Relaxed structures from a DFT study of these cases:
- aniline adsorbed on α-cristobalite SiO2(101) with 4.9 NH2 per nm²
- the reaction NH2* + aniline → NHPh* + NH3 on α-cristobalite SiO2(101) with 4.9 NH2 per nm²
- the reaction aniline → NHPh* + H* (by N-H scission, opening one of the surface's Si-O bonds) on α-cristobalite SiO2(101) with 4.9 NH2 per nm²

They can include metastable forms and reference structures, such as a clean host or a free molecule. Learned potentials proposed many of the starting structures, and made any amorphous part.

A slab (C6H31N9O56Si32), relaxed in r2SCAN+rVV10 with the first 40 atoms held:
134
Lattice="12.8567 0 0 -2.0524 12.6918 0 0 0 30" pbc="T T F"
H 7.08 2.814 6
H 3.353 5.987 6
H -0.375 9.16 6
H 8.755 12.333 6
H 1.73 0.184 6.474
H 10.859 3.357 6.474
H 7.132 6.53 6.474
H 3.405 9.703 6.474
O 5.86 1.102 7.332
O 2.133 4.275 7.332
O 11.262 7.448 7.332
O 7.535 10.621 7.332
Si 6.589 2.542 7.355
Si 2.862 5.715 7.355
Si -0.866 8.888 7.355
Si 8.264 12.061 7.355
Si 2.254 0.294 7.843
O 9.266 0.518 7.774
Si 11.383 3.467 7.843
O 5.539 3.691 7.774
Si 7.656 6.64 7.843
O 1.812 6.864 7.774
Si 3.929 9.813 7.843
O 10.942 10.037 7.774
O 0 2.816 7.898
O 9.129 5.989 7.898
O 5.402 9.162 7.898
O 1.675 12.335 7.898
Si 5.232 0.017 8.345
O 2.383 1.84 8.29
Si 1.505 3.19 8.345
O 11.512 5.013 8.29
Si 10.634 6.363 8.345
O 7.785 8.186 8.29
Si 6.907 9.536 8.345
O 4.058 11.358 8.29
O 7.806 2.577 8.414
O 4.078 5.75 8.414
O 0.351 8.923 8.414
O 9.48 12.096 8.414
Si 9.104 1.72 8.847
Si 5.378 4.893 8.85
Si 1.647 8.066 8.85
O 10.409 2.673 8.865
O 6.679 5.85 8.865
O 2.954 9.017 8.866
Si 10.779 11.238 8.852
O -0.773 12.192 8.865
O 5.274 0.647 9.827
O 1.542 3.826 9.824
O 10.671 7.002 9.822
O 6.919 10.162 9.835
O 8.898 1.143 10.34
O 5.195 4.317 10.35
O 1.426 7.502 10.347
O 10.579 10.674 10.353
Si 4.667 0.423 11.299
O 0.17 2.167 11.324
Si 0.935 3.591 11.296
O 9.272 5.356 11.311
Si 10.065 6.767 11.294
Si 6.338 9.932 11.32
O 1.863 11.683 11.344
O 5.552 8.517 11.359
O 3.634 1.616 11.625
O -0.09 4.788 11.637
O 9.051 7.975 11.635
O 5.322 11.128 11.705
Si 9.487 1.325 11.835
Si 2 7.655 11.849
O 10.953 0.664 11.946
Si 5.756 4.477 11.857
O 3.473 7.001 11.935
Si -1.706 10.841 11.858
O 7.23 3.846 12.022
O -0.229 10.198 11.97
O 9.61 2.879 12.256
O 5.841 6.03 12.309
O 2.13 9.204 12.307
O -1.595 12.391 12.305
O 5.867 0.477 12.387
Si 12.464 1.078 12.381
O 2.133 3.617 12.383
Si 8.766 4.256 12.389
O 11.262 6.782 12.378
Si 4.982 7.398 12.378
O 7.54 9.951 12.399
Si 1.29 10.589 12.391
Si 3.422 2.731 12.794
Si -0.293 5.91 12.798
Si 8.856 9.09 12.802
Si 5.122 12.307 12.809
O 8.491 0.554 12.852
O 4.759 3.665 12.851
O 1.017 6.868 12.866
O 10.162 10.049 12.869
N -0.212 1.743 13.94
N 9.048 4.9 13.938
N 5.138 8.017 13.97
N 1.499 11.239 13.958
H -0.409 2.733 14.062
H 8.808 5.877 14.086
H 4.726 8.931 14.12
H 1.278 12.224 14.082
N 3.173 2.014 14.306
H 5.931 2.484 14.252
N -0.541 5.173 14.31
N 8.608 8.358 14.315
N 4.825 11.779 14.4
H 2.223 1.95 14.645
H 11.344 5.07 14.584
H 7.653 8.224 14.62
H 3.884 11.453 14.592
H 12.291 1.221 14.729
H 8.742 4.364 14.74
H 4.85 7.401 14.718
H 1.136 10.709 14.738
H 5.526 11.257 14.904
H 3.879 2.031 15.028
H 5.494 4.734 15.112
H 0.051 5.415 15.087
H 9.246 8.497 15.079
H 6.712 1.319 15.17
N 6.217 2.203 15.181
C 6.283 4.531 15.827
C 6.768 3.218 15.942
H 6.441 6.558 16.488
C 6.82 5.548 16.6
C 7.791 2.964 16.866
H 8.178 1.955 16.961
C 7.84 5.292 17.514
C 8.314 3.991 17.641
H 8.254 6.09 18.116
H 9.106 3.77 18.347

A slab (C6H31N9O56Si32), relaxed in r2SCAN+rVV10 with the first 40 atoms held:
134
Lattice="12.8567 0 0 -2.0524 12.6918 0 0 0 30" pbc="T T F"
H 7.08 2.814 6
H 3.353 5.987 6
H -0.375 9.16 6
H 8.755 12.333 6
H 1.73 0.184 6.474
H 10.859 3.357 6.474
H 7.132 6.53 6.474
H 3.405 9.703 6.474
O 5.86 1.102 7.332
O 2.133 4.275 7.332
O 11.262 7.448 7.332
O 7.535 10.621 7.332
Si 6.589 2.542 7.355
Si 2.862 5.715 7.355
Si -0.866 8.888 7.355
Si 8.264 12.061 7.355
Si 2.254 0.294 7.843
O 9.266 0.518 7.774
Si 11.383 3.467 7.843
O 5.539 3.691 7.774
Si 7.656 6.64 7.843
O 1.812 6.864 7.774
Si 3.929 9.813 7.843
O 10.942 10.037 7.774
O 0 2.816 7.898
O 9.129 5.989 7.898
O 5.402 9.162 7.898
O 1.675 12.335 7.898
Si 5.232 0.017 8.345
O 2.383 1.84 8.29
Si 1.505 3.19 8.345
O 11.512 5.013 8.29
Si 10.634 6.363 8.345
O 7.785 8.186 8.29
Si 6.907 9.536 8.345
O 4.058 11.358 8.29
O 7.806 2.577 8.414
O 4.078 5.75 8.414
O 0.351 8.923 8.414
O 9.48 12.096 8.414
Si 5.377 4.893 8.848
Si 1.65 8.066 8.847
Si 9.105 1.719 8.853
O 10.409 2.673 8.866
O 6.68 5.847 8.865
O 2.952 9.021 8.866
Si 10.776 11.238 8.851
O -0.773 12.19 8.866
O 5.247 0.643 9.835
O 1.535 3.829 9.824
O 10.677 7.002 9.823
O 6.943 10.165 9.828
O 5.177 4.316 10.341
O 1.457 7.487 10.343
O 10.559 10.674 10.349
O 8.912 1.15 10.353
Si 4.672 0.404 11.321
O 0.208 2.148 11.339
Si 0.944 3.587 11.301
O 9.318 5.337 11.322
Si 10.084 6.761 11.299
O 5.55 8.524 11.337
Si 6.346 9.933 11.304
O 1.844 11.676 11.356
O 9.054 7.954 11.644
O 5.333 11.141 11.648
O 3.647 1.588 11.717
O -0.103 4.76 11.658
Si 5.769 4.493 11.837
Si 2.025 7.641 11.846
Si -1.716 10.822 11.85
Si 9.489 1.317 11.857
O 7.238 3.842 11.945
O -0.241 10.169 11.928
O 10.965 0.675 11.974
O 3.498 6.998 11.995
O 9.599 2.868 12.299
O 5.88 6.046 12.265
O 2.128 9.19 12.305
O -1.587 12.369 12.313
O 5.879 0.432 12.395
Si 12.486 1.065 12.394
O 2.158 3.646 12.369
Si 8.752 4.248 12.378
O 11.287 6.789 12.379
Si 5.026 7.417 12.395
O 7.544 9.943 12.387
Si 1.268 10.56 12.375
Si 3.454 2.779 12.808
O 4.777 3.709 12.848
Si -0.285 5.897 12.81
Si 8.851 9.075 12.803
Si 5.139 12.264 12.806
O 8.5 0.528 12.871
O 1.044 6.834 12.85
O 10.161 10.033 12.869
N 8.945 4.905 13.939
N -0.158 1.721 13.957
N 5.234 8.038 13.966
N 1.431 11.172 13.967
H -0.332 2.716 14.084
H 2.978 5.911 14.058
H 8.747 5.894 14.068
H 5.035 9.02 14.126
H 1.01 12.079 14.132
N -0.521 5.176 14.331
N 8.602 8.342 14.317
N 4.891 11.538 14.325
N 3.147 2.278 14.406
H 2.205 1.95 14.595
H 11.363 5.06 14.595
H 7.637 8.24 14.609
H 3.931 11.435 14.627
H 12.321 1.208 14.741
H 8.595 4.379 14.727
H 4.891 7.468 14.729
H 1.171 10.546 14.718
H 3.845 1.771 14.927
H 3.255 4.576 15.017
N 3.185 5.588 14.994
H 2.178 8.043 15.014
H 0.036 5.492 15.114
H 9.214 8.554 15.087
H 5.51 11.743 15.091
C 1.92 7.455 15.889
C 2.377 6.131 15.98
H 0.789 9.022 16.806
C 1.139 7.999 16.897
C 2.034 5.386 17.117
H 2.38 4.36 17.196
C 0.798 7.253 18.021
C 1.258 5.944 18.121
H 0.188 7.683 18.804
H 1.005 5.346 18.989

A slab (C6H31N9O56Si32), relaxed in r2SCAN+rVV10 with the first 40 atoms held:
134
Lattice="12.8567 0 0 -2.0524 12.6918 0 0 0 30" pbc="T T F"
H 7.08 2.814 6
H 3.353 5.987 6
H -0.375 9.16 6
H 8.755 12.333 6
H 1.73 0.184 6.474
H 10.859 3.357 6.474
H 7.132 6.53 6.474
H 3.405 9.703 6.474
O 5.86 1.102 7.332
O 2.133 4.275 7.332
O 11.262 7.448 7.332
O 7.535 10.621 7.332
Si 6.589 2.542 7.355
Si 2.862 5.715 7.355
Si -0.866 8.888 7.355
Si 8.264 12.061 7.355
Si 2.254 0.294 7.843
O 9.266 0.518 7.774
Si 11.383 3.467 7.843
O 5.539 3.691 7.774
Si 7.656 6.64 7.843
O 1.812 6.864 7.774
Si 3.929 9.813 7.843
O 10.942 10.037 7.774
O 0 2.816 7.898
O 9.129 5.989 7.898
O 5.402 9.162 7.898
O 1.675 12.335 7.898
Si 5.232 0.017 8.345
O 2.383 1.84 8.29
Si 1.505 3.19 8.345
O 11.512 5.013 8.29
Si 10.634 6.363 8.345
O 7.785 8.186 8.29
Si 6.907 9.536 8.345
O 4.058 11.358 8.29
O 7.806 2.577 8.414
O 4.078 5.75 8.414
O 0.351 8.923 8.414
O 9.48 12.096 8.414
Si 9.104 1.72 8.85
O 10.409 2.672 8.866
Si 5.376 4.893 8.852
O 6.68 5.846 8.866
Si 1.648 8.065 8.853
O 2.953 9.018 8.865
Si 10.778 11.238 8.852
O -0.774 12.192 8.865
O 5.266 0.656 9.823
O 1.539 3.826 9.824
O 10.665 7.001 9.823
O 6.938 10.172 9.825
O 8.897 1.157 10.35
O 5.179 4.329 10.357
O 1.444 7.498 10.353
O 10.576 10.674 10.353
Si 4.669 0.422 11.297
O 0.166 2.177 11.336
Si 0.939 3.598 11.299
O 9.288 5.34 11.317
Si 10.063 6.761 11.296
O 5.57 8.503 11.32
Si 6.337 9.927 11.297
O 1.841 11.696 11.333
O 3.646 1.622 11.643
O -0.084 4.797 11.641
O 9.038 7.96 11.644
O 5.296 11.112 11.647
Si 9.466 1.322 11.855
Si 5.745 4.5 11.861
Si 2.005 7.668 11.861
Si -1.717 10.843 11.86
O 10.941 0.684 11.973
O 7.216 3.862 12.009
O 3.479 7.024 11.986
O -0.241 10.204 11.982
O 9.566 2.869 12.314
O 5.834 6.045 12.325
O 2.119 9.221 12.3
O -1.609 12.395 12.305
O 5.876 0.452 12.372
Si 12.459 1.086 12.391
O 2.145 3.626 12.375
Si 8.745 4.265 12.404
O 11.262 6.789 12.378
Si 4.998 7.433 12.391
O 7.534 9.956 12.381
Si 1.28 10.604 12.389
Si 3.434 2.741 12.8
Si -0.291 5.92 12.799
Si 8.842 9.09 12.796
Si 5.114 12.25 12.791
O 8.48 0.508 12.853
O 4.754 3.698 12.878
O 1.015 6.881 12.874
O 10.148 10.05 12.866
N 8.992 4.947 13.943
N 5.208 8.108 13.945
N 1.502 11.258 13.95
N -0.192 1.74 13.954
H -0.391 2.728 14.086
H 8.809 5.939 14.07
H 5.056 9.107 14.063
H 1.32 12.249 14.085
N 3.191 2.012 14.318
N -0.543 5.175 14.31
N 8.597 8.357 14.314
N 4.866 11.524 14.315
H 6.977 2.108 14.45
H 3.884 11.401 14.545
H 2.216 1.888 14.573
H 11.34 5.066 14.574
H 7.627 8.259 14.593
H 12.319 1.211 14.742
H 4.829 7.611 14.738
H 1.159 10.733 14.741
H 5.35 3.867 14.826
H 8.7 4.421 14.756
H 9.152 1.192 15.138
H 3.747 2.314 15.107
H 0.026 5.45 15.095
H 9.18 8.631 15.089
H 5.359 11.919 15.103
C 7.412 2.396 15.402
C 8.639 1.881 15.799
N 5.497 3.81 15.828
C 6.735 3.315 16.215
H 5.216 4.655 16.3
C 9.213 2.259 17.009
H 10.171 1.857 17.313
C 7.315 3.691 17.432
C 8.539 3.165 17.821
H 6.801 4.402 18.07
H 8.972 3.472 18.766

A slab (C6H31N9O56Si32), relaxed in r2SCAN+rVV10 with the first 40 atoms held:
134
Lattice="12.8567 0 0 -2.0524 12.6918 0 0 0 30" pbc="T T F"
H 7.08 2.814 6
H 3.353 5.987 6
H -0.375 9.16 6
H 8.755 12.333 6
H 1.73 0.184 6.474
H 10.859 3.357 6.474
H 7.132 6.53 6.474
H 3.405 9.703 6.474
O 5.86 1.102 7.332
O 2.133 4.275 7.332
O 11.262 7.448 7.332
O 7.535 10.621 7.332
Si 6.589 2.542 7.355
Si 2.862 5.715 7.355
Si -0.866 8.888 7.355
Si 8.264 12.061 7.355
Si 2.254 0.294 7.843
O 9.266 0.518 7.774
Si 11.383 3.467 7.843
O 5.539 3.691 7.774
Si 7.656 6.64 7.843
O 1.812 6.864 7.774
Si 3.929 9.813 7.843
O 10.942 10.037 7.774
O 0 2.816 7.898
O 9.129 5.989 7.898
O 5.402 9.162 7.898
O 1.675 12.335 7.898
Si 5.232 0.017 8.345
O 2.383 1.84 8.29
Si 1.505 3.19 8.345
O 11.512 5.013 8.29
Si 10.634 6.363 8.345
O 7.785 8.186 8.29
Si 6.907 9.536 8.345
O 4.058 11.358 8.29
O 7.806 2.577 8.414
O 4.078 5.75 8.414
O 0.351 8.923 8.414
O 9.48 12.096 8.414
Si 9.104 1.719 8.852
O 10.408 2.673 8.867
Si 5.375 4.892 8.853
O 6.681 5.845 8.866
Si 1.649 8.065 8.852
O 2.954 9.019 8.865
Si 10.779 11.239 8.85
O -0.773 12.191 8.865
O 5.266 0.653 9.824
O 1.536 3.829 9.823
O 10.666 7 9.824
O 6.94 10.174 9.824
O 10.572 10.676 10.35
O 8.909 1.155 10.357
O 5.171 4.326 10.353
O 1.446 7.502 10.353
Si 4.664 0.425 11.299
O 0.158 2.167 11.314
Si 0.932 3.589 11.295
O 9.298 5.33 11.32
Si 10.064 6.756 11.295
O 5.563 8.523 11.331
Si 6.341 9.94 11.298
O 1.839 11.696 11.337
O 3.643 1.625 11.64
O -0.094 4.786 11.643
O 9.022 7.939 11.642
O 5.319 11.141 11.644
Si 9.473 1.329 11.862
Si 5.73 4.497 11.862
Si 2.008 7.671 11.861
Si -1.717 10.842 11.855
O 10.943 0.692 12.016
O 7.204 3.853 11.988
O 3.483 7.031 11.986
O -0.242 10.203 11.975
O 9.559 2.875 12.324
O 5.844 6.05 12.3
O 2.116 9.223 12.306
O -1.617 12.388 12.313
O 5.87 0.452 12.376
Si 12.474 1.094 12.405
O 2.132 3.616 12.376
Si 8.723 4.262 12.391
O 11.26 6.786 12.379
Si 5.004 7.433 12.391
O 7.547 9.967 12.375
Si 1.276 10.605 12.392
Si 3.434 2.748 12.798
Si -0.29 5.917 12.795
Si 8.84 9.076 12.788
Si 5.108 12.261 12.8
O 8.48 0.527 12.877
O 4.739 3.71 12.874
O 1.015 6.878 12.867
O 10.152 10.026 12.851
N -0.126 1.78 13.94
N 8.93 4.94 13.945
N 5.227 8.089 13.95
N 1.483 11.26 13.955
H -0.295 2.774 14.064
H 8.798 5.943 14.052
H 5.052 9.082 14.082
H 1.286 12.249 14.087
N 3.184 2.001 14.309
N -0.535 5.179 14.312
N 8.595 8.346 14.311
N 4.869 11.535 14.32
H 7.614 8.224 14.547
H 8.631 11.584 14.48
H 2.208 1.885 14.567
H 11.349 5.057 14.572
H 3.895 11.41 14.577
H 8.513 4.461 14.73
H 4.879 7.57 14.742
H 1.139 10.732 14.743
H 9.1 0.7 14.813
H 12.44 1.262 14.758
H 3.742 2.289 15.096
H 0.016 5.488 15.097
H 9.098 8.727 15.099
H 10.818 10.676 15.14
H 5.424 11.84 15.108
C 9.102 11.915 15.401
N 9.276 0.69 15.812
C 10.337 11.406 15.78
C 10.52 0.197 16.184
H 9.027 1.564 16.246
C -1.897 11.842 16.946
H -0.933 11.444 17.237
C 11.15 0.631 17.356
C 12.381 0.11 17.729
H 10.67 1.387 17.97
H -0.003 0.465 18.638

A slab (C6H31N9O56Si32), relaxed in r2SCAN+rVV10 with the first 40 atoms held:
134
Lattice="12.8567 0 0 -2.0524 12.6918 0 0 0 30" pbc="T T F"
H 7.08 2.814 6
H 3.353 5.987 6
H -0.375 9.16 6
H 8.755 12.333 6
H 1.73 0.184 6.474
H 10.859 3.357 6.474
H 7.132 6.53 6.474
H 3.405 9.703 6.474
O 5.86 1.102 7.332
O 2.133 4.275 7.332
O 11.262 7.448 7.332
O 7.535 10.621 7.332
Si 6.589 2.542 7.355
Si 2.862 5.715 7.355
Si -0.866 8.888 7.355
Si 8.264 12.061 7.355
Si 2.254 0.294 7.843
O 9.266 0.518 7.774
Si 11.383 3.467 7.843
O 5.539 3.691 7.774
Si 7.656 6.64 7.843
O 1.812 6.864 7.774
Si 3.929 9.813 7.843
O 10.942 10.037 7.774
O 0 2.816 7.898
O 9.129 5.989 7.898
O 5.402 9.162 7.898
O 1.675 12.335 7.898
Si 5.232 0.017 8.345
O 2.383 1.84 8.29
Si 1.505 3.19 8.345
O 11.512 5.013 8.29
Si 10.634 6.363 8.345
O 7.785 8.186 8.29
Si 6.907 9.536 8.345
O 4.058 11.358 8.29
O 7.806 2.577 8.414
O 4.078 5.75 8.414
O 0.351 8.923 8.414
O 9.48 12.096 8.414
Si 9.104 1.72 8.848
Si 5.377 4.894 8.846
O 10.408 2.674 8.865
O 6.68 5.849 8.866
Si 1.647 8.065 8.851
O 2.954 9.017 8.866
Si 10.779 11.238 8.853
O -0.773 12.192 8.865
O 5.261 0.655 9.824
O 1.55 3.828 9.823
O 10.669 6.991 9.827
O 6.921 10.164 9.834
O 8.903 1.142 10.341
O 5.188 4.314 10.342
O 1.429 7.501 10.348
O 10.586 10.67 10.354
Si 4.67 0.412 11.301
O 0.188 2.161 11.32
Si 0.954 3.585 11.298
O 9.278 5.348 11.334
Si 10.073 6.757 11.303
Si 6.346 9.922 11.319
O 1.882 11.665 11.338
O 5.571 8.501 11.351
O -0.077 4.777 11.643
O 9.059 7.965 11.647
O 3.623 1.585 11.661
O 5.319 11.103 11.717
Si 9.494 1.317 11.837
Si 5.752 4.47 11.846
Si 2.009 7.647 11.85
O 10.964 0.667 11.945
O 3.485 6.995 11.927
Si -1.696 10.835 11.858
O 7.225 3.828 12.002
O -0.219 10.193 11.975
O 9.605 2.87 12.267
O 5.855 6.02 12.304
O 2.137 9.194 12.314
O -1.585 12.385 12.303
O 5.884 0.47 12.368
Si 12.478 1.075 12.379
O 2.154 3.611 12.381
Si 8.756 4.243 12.396
O 11.272 6.768 12.386
Si 4.994 7.389 12.372
O 7.552 9.948 12.394
Si 1.301 10.583 12.394
O 8.503 0.531 12.846
Si 3.443 2.725 12.81
O 4.769 3.663 12.847
Si -0.28 5.899 12.802
Si 8.865 9.087 12.806
Si 5.126 12.294 12.808
O 1.03 6.856 12.868
O 10.172 10.044 12.871
N -0.187 1.737 13.937
H 6.695 2.725 14.035
N 8.973 4.867 13.964
N 5.155 8.008 13.963
N 1.515 11.241 13.956
H -0.379 2.728 14.062
H 8.775 5.85 14.125
H 4.755 8.928 14.112
H 1.344 12.236 14.081
N 3.215 2.008 14.335
N -0.529 5.163 14.315
N 8.614 8.359 14.323
N 4.816 11.794 14.406
H 2.245 1.895 14.61
H 11.36 5.059 14.6
H 7.652 8.254 14.619
H 3.876 11.459 14.59
H 12.315 1.216 14.726
H 8.638 4.3 14.733
H 4.858 7.396 14.711
H 1.135 10.731 14.741
H 6.043 4.931 14.943
H 5.516 11.296 14.934
H 6.91 1.401 15.029
N 6.886 2.413 14.978
H 3.779 2.328 15.111
H 0.075 5.384 15.09
H 9.227 8.568 15.094
C 5.77 4.386 15.84
C 6.139 3.036 15.962
H 4.789 6.057 16.746
C 5.064 5.013 16.855
C 5.778 2.351 17.131
H 6.055 1.307 17.235
C 4.706 4.328 18.012
C 5.072 2.993 18.139
H 4.156 4.826 18.8
H 4.803 2.44 19.031

A slab (C6H31N9O56Si32), relaxed in r2SCAN+rVV10 with the first 40 atoms held:
134
Lattice="12.8567 0 0 -2.0524 12.6918 0 0 0 30" pbc="T T F"
H 7.08 2.814 6
H 3.353 5.987 6
H -0.375 9.16 6
H 8.755 12.333 6
H 1.73 0.184 6.474
H 10.859 3.357 6.474
H 7.132 6.53 6.474
H 3.405 9.703 6.474
O 5.86 1.102 7.332
O 2.133 4.275 7.332
O 11.262 7.448 7.332
O 7.535 10.621 7.332
Si 6.589 2.542 7.355
Si 2.862 5.715 7.355
Si -0.866 8.888 7.355
Si 8.264 12.061 7.355
Si 2.254 0.294 7.843
O 9.266 0.518 7.774
Si 11.383 3.467 7.843
O 5.539 3.691 7.774
Si 7.656 6.64 7.843
O 1.812 6.864 7.774
Si 3.929 9.813 7.843
O 10.942 10.037 7.774
O 0 2.816 7.898
O 9.129 5.989 7.898
O 5.402 9.162 7.898
O 1.675 12.335 7.898
Si 5.232 0.017 8.345
O 2.383 1.84 8.29
Si 1.505 3.19 8.345
O 11.512 5.013 8.29
Si 10.634 6.363 8.345
O 7.785 8.186 8.29
Si 6.907 9.536 8.345
O 4.058 11.358 8.29
O 7.806 2.577 8.414
O 4.078 5.75 8.414
O 0.351 8.923 8.414
O 9.48 12.096 8.414
Si 5.376 4.893 8.847
Si 9.104 1.719 8.853
O 10.409 2.672 8.865
O 6.681 5.846 8.865
Si 1.65 8.066 8.851
O 2.952 9.022 8.865
Si 10.776 11.239 8.85
O -0.773 12.19 8.866
O 5.243 0.644 9.835
O 1.548 3.821 9.826
O 10.67 7 9.824
O 6.945 10.178 9.82
O 5.17 4.312 10.338
O 10.558 10.676 10.348
O 8.904 1.156 10.355
O 1.467 7.492 10.352
Si 4.664 0.413 11.319
O 0.189 2.165 11.343
Si 0.941 3.596 11.298
O 9.303 5.34 11.326
Si 10.066 6.765 11.297
O 5.545 8.53 11.304
Si 6.338 9.941 11.292
O 1.829 11.688 11.36
O -0.092 4.791 11.623
O 9.039 7.96 11.639
O 5.322 11.147 11.636
O 3.644 1.606 11.707
Si 5.762 4.494 11.832
Si 9.476 1.321 11.86
O 7.228 3.835 11.943
Si 2.03 7.65 11.86
O -0.253 10.177 11.942
Si -1.726 10.83 11.852
O 10.953 0.68 11.972
O 3.505 7.021 12.019
O 5.885 6.05 12.247
O 9.587 2.871 12.31
O 2.113 9.201 12.314
O -1.597 12.379 12.308
O 5.868 0.436 12.396
Si 12.472 1.073 12.392
O 2.141 3.65 12.385
Si 8.737 4.251 12.383
O 11.267 6.795 12.38
Si 5.043 7.427 12.382
O 7.536 9.957 12.375
Si 1.258 10.572 12.382
Si 3.448 2.787 12.808
O 4.767 3.724 12.85
Si -0.304 5.904 12.793
Si 8.836 9.084 12.798
Si 5.128 12.263 12.801
O 8.489 0.527 12.87
O 1.035 6.837 12.857
O 10.146 10.043 12.867
N 8.914 4.919 13.941
N 5.337 8.066 13.93
N -0.176 1.726 13.957
N 1.421 11.196 13.972
H -0.391 2.713 14.077
H 8.722 5.91 14.062
H 5.08 9.036 14.092
H 1.02 12.116 14.114
N -0.561 5.179 14.301
H 2.161 5.695 14.279
N 8.585 8.345 14.31
N 4.872 11.532 14.313
N 3.148 2.264 14.4
H 2.207 1.936 14.592
H 11.342 5.118 14.63
H 7.61 8.236 14.569
H 3.913 11.4 14.607
H 12.31 1.203 14.738
H 8.565 4.399 14.733
H 5.056 7.514 14.731
H 1.125 10.59 14.725
H 3.849 1.757 14.916
H 0.133 5.216 15.035
H 2.93 4.468 15.126
H 9.156 8.612 15.096
H 5.5 11.679 15.085
N 2.471 5.37 15.185
H 1.851 7.929 15.237
C 3.104 6.335 15.948
C 2.67 7.67 15.901
H 2.947 9.667 16.613
C 3.291 8.639 16.673
H 4.511 4.982 16.844
C 4.164 6.009 16.804
C 4.351 8.311 17.515
C 4.774 6.988 17.576
H 4.837 9.071 18.114
H 5.596 6.711 18.227

A slab (H24N8O56Si32), relaxed in r2SCAN+rVV10 with the first 40 atoms held:
120
Lattice="12.8567 0 0 -2.0524 12.6918 0 0 0 30" pbc="T T F"
H 7.08 2.814 6
H 3.353 5.987 6
H -0.375 9.16 6
H 8.755 12.333 6
H 1.73 0.184 6.474
H 10.859 3.357 6.474
H 7.132 6.53 6.474
H 3.405 9.703 6.474
O 5.86 1.102 7.332
O 2.133 4.275 7.332
O 11.262 7.448 7.332
O 7.535 10.621 7.332
Si 6.589 2.542 7.355
Si 2.862 5.715 7.355
Si -0.866 8.888 7.355
Si 8.264 12.061 7.355
Si 2.254 0.294 7.843
O 9.266 0.518 7.774
Si 11.383 3.467 7.843
O 5.539 3.691 7.774
Si 7.656 6.64 7.843
O 1.812 6.864 7.774
Si 3.929 9.813 7.843
O 10.942 10.037 7.774
O 0 2.816 7.898
O 9.129 5.989 7.898
O 5.402 9.162 7.898
O 1.675 12.335 7.898
Si 5.232 0.017 8.345
O 2.383 1.84 8.29
Si 1.505 3.19 8.345
O 11.512 5.013 8.29
Si 10.634 6.363 8.345
O 7.785 8.186 8.29
Si 6.907 9.536 8.345
O 4.058 11.358 8.29
O 7.806 2.577 8.414
O 4.078 5.75 8.414
O 0.351 8.923 8.414
O 9.48 12.096 8.414
Si 9.103 1.719 8.852
O 10.408 2.672 8.866
Si 5.376 4.892 8.852
O 6.681 5.846 8.866
Si 1.649 8.065 8.852
O 2.954 9.018 8.866
Si 10.778 11.238 8.852
O -0.774 12.192 8.866
O 5.266 0.654 9.824
O 1.538 3.827 9.824
O 10.668 7 9.824
O 6.941 10.173 9.824
O 8.899 1.154 10.353
O 5.172 4.328 10.353
O 1.444 7.501 10.353
O 10.574 10.674 10.353
Si 4.662 0.424 11.297
O 0.158 2.179 11.329
Si 0.935 3.598 11.297
O 9.287 5.352 11.329
Si 10.065 6.771 11.297
O 5.559 8.525 11.329
Si 6.337 9.943 11.297
O 1.831 11.698 11.328
O 3.64 1.626 11.637
O -0.088 4.798 11.639
O 9.042 7.972 11.637
O 5.316 11.145 11.638
Si 9.464 1.326 11.859
Si 5.736 4.499 11.86
Si 2.008 7.673 11.86
Si -1.719 10.845 11.86
O 10.937 0.683 11.984
O 7.21 3.857 11.983
O 3.482 7.03 11.983
O -0.245 10.202 11.984
O 9.572 2.879 12.3
O 5.845 6.052 12.301
O 2.117 9.225 12.301
O -1.609 12.398 12.301
O 5.859 0.447 12.382
Si 12.458 1.088 12.388
O 2.134 3.622 12.38
Si 8.73 4.261 12.387
O 11.263 6.794 12.38
Si 5.002 7.434 12.387
O 7.534 9.966 12.382
Si 1.275 10.607 12.388
Si 3.438 2.751 12.792
Si -0.289 5.925 12.793
Si 8.84 9.097 12.793
Si 5.113 12.271 12.793
O 8.471 0.538 12.871
O 4.744 3.711 12.871
O 1.017 6.884 12.871
O 10.146 10.057 12.871
N -0.183 1.748 13.949
N 8.947 4.919 13.949
N 5.217 8.093 13.948
N 1.49 11.268 13.948
H -0.368 2.74 14.071
H 8.759 5.911 14.073
H 5.025 9.084 14.071
H 1.304 12.26 14.071
N 3.184 2.005 14.305
N -0.542 5.18 14.307
N 8.589 8.35 14.306
N 4.86 11.529 14.308
H 2.209 1.906 14.567
H 11.34 5.079 14.569
H 7.614 8.254 14.572
H 3.887 11.433 14.578
H 12.307 1.231 14.735
H 8.585 4.399 14.735
H 4.852 7.573 14.734
H 1.125 10.75 14.735
H 3.748 2.295 15.088
H 0.021 5.472 15.09
H 9.159 8.63 15.088
H 5.439 11.798 15.087
